Relaxed surfaces of Sc2GeS (R-3m)

Miller indices refer to the conventional cell with roughly a = 3.8 Å, c = 18.6 Å. A slab's termination, or an adsorbate's site, needn't be the most stable one. Unless it was free, the lattice is the bulk crystal's, which may come from another functional.

A (10-14) slab (4 Ge, 4 S and 8 Sc atoms), relaxed in r2SCAN:
16
Lattice="3.7805 0 0 0 7.6602 0 0 0 22.9755" pbc="T T F"
Ge 1.89 1.992 7.247
S 1.89 5.874 7.446
Sc 0 3.942 7.547
Sc 0 0.103 7.59
Sc 1.89 2.021 10.092
Sc 1.89 5.822 10.132
S 0 0.094 10.171
Ge 0 3.916 10.164
S 1.89 1.969 12.804
Sc 0 3.901 12.844
Ge 1.89 5.808 12.811
Sc 0 0.042 12.883
Sc 1.89 1.96 15.386
Sc 1.89 5.781 15.428
S 0 3.85 15.53
Ge 0 0.071 15.729

A (10-14) slab with O added as an adsorbate (8 Ge, 1 O, 8 S and 16 Sc atoms), relaxed in r2SCAN with the first 16 atoms held:
33
Lattice="7.561 0 0 0 7.6602 0 0 0 22.9755" pbc="T T F"
Ge 1.89 1.992 5.997
Ge 5.671 1.992 5.997
S 1.89 5.874 6.196
S 5.671 5.874 6.196
Sc 0 0.103 6.34
Sc 3.78 0.103 6.34
Sc 0 3.942 6.297
Sc 3.78 3.942 6.297
Sc 1.89 2.021 8.842
Sc 5.671 2.021 8.842
S 0 0.094 8.921
S 3.78 0.094 8.921
Ge 0 3.916 8.914
Ge 3.78 3.916 8.914
Sc 1.89 5.822 8.882
Sc 5.671 5.822 8.882
S 1.909 1.955 11.522
S 5.651 1.955 11.522
Sc 3.78 0.026 11.622
Sc 0 0.057 11.587
Sc 0 3.879 11.586
Sc 3.78 3.918 11.589
Ge 1.869 5.816 11.606
Ge 5.691 5.816 11.606
Sc 1.999 1.974 14.087
Sc 5.562 1.974 14.087
S 0 3.614 14.153
S 3.78 3.874 14.296
Sc 1.785 5.774 14.264
Sc 5.775 5.774 14.264
Ge 3.78 0.025 14.506
Ge 0 0.345 14.633
O 0 6.225 15.15

A (10-14) slab with O added as an adsorbate (8 Ge, 1 O, 8 S and 16 Sc atoms), relaxed in r2SCAN with the first 16 atoms held:
33
Lattice="7.561 0 0 0 7.6602 0 0 0 22.9755" pbc="T T F"
Ge 1.89 1.992 5.997
Ge 5.671 1.992 5.997
S 1.89 5.874 6.196
S 5.671 5.874 6.196
Sc 0 0.103 6.34
Sc 3.78 0.103 6.34
Sc 0 3.942 6.297
Sc 3.78 3.942 6.297
Sc 1.89 2.021 8.842
Sc 5.671 2.021 8.842
S 0 0.094 8.921
S 3.78 0.094 8.921
Ge 0 3.916 8.914
Ge 3.78 3.916 8.914
Sc 1.89 5.822 8.882
Sc 5.671 5.822 8.882
S 5.671 1.972 11.53
Sc 3.802 0.032 11.594
Sc 7.54 0.032 11.594
S 1.89 1.944 11.559
Sc 0.025 3.887 11.588
Sc 3.755 3.887 11.588
Ge 1.89 5.826 11.594
Ge 5.671 5.769 11.568
Sc 5.671 2.067 14.081
Sc 1.89 1.786 14.166
Sc 5.671 5.573 14.172
Sc 1.89 5.86 14.234
S 0.062 3.802 14.291
S 3.718 3.802 14.291
Ge 4.058 0.014 14.473
Ge 7.283 0.014 14.473
O 1.89 0.038 15.093
